Relaxed structures: PdAl4Si

In PdAl4Si, every Pd atom was replaced by Cu, Zn or Ag. Each began in the structure of PdAl4Si, and the atoms and the lattice relaxed within its symmetry.

CuAl4Si (I41/amd), relaxed in PBEsol:
{"group": "I4_1/amd", "origin": 2, "cell": {"a": 5.882, "c": 11.641}, "sites": [["Al", "16f", 0.2355, 0, 0.5], ["Cu", "4b", 0, 0.25, 0.375], ["Si", "4a", 0, 0.25, 0.875]]}

ZnAl4Si (I41/amd), relaxed in PBEsol:
{"group": "I4_1/amd", "origin": 2, "cell": {"a": 5.992, "c": 11.836}, "sites": [["Al", "16f", 0.2456, 0, 0.5], ["Si", "4a", 0, 0.25, 0.875], ["Zn", "4b", 0, 0.25, 0.375]]}

AgAl4Si (I41/amd), relaxed in PBEsol:
{"group": "I4_1/amd", "origin": 2, "cell": {"a": 6.031, "c": 12.003}, "sites": [["Ag", "4b", 0, 0.25, 0.375], ["Al", "16f", 0.2487, 0, 0], ["Si", "4a", 0, 0.25, 0.875]]}
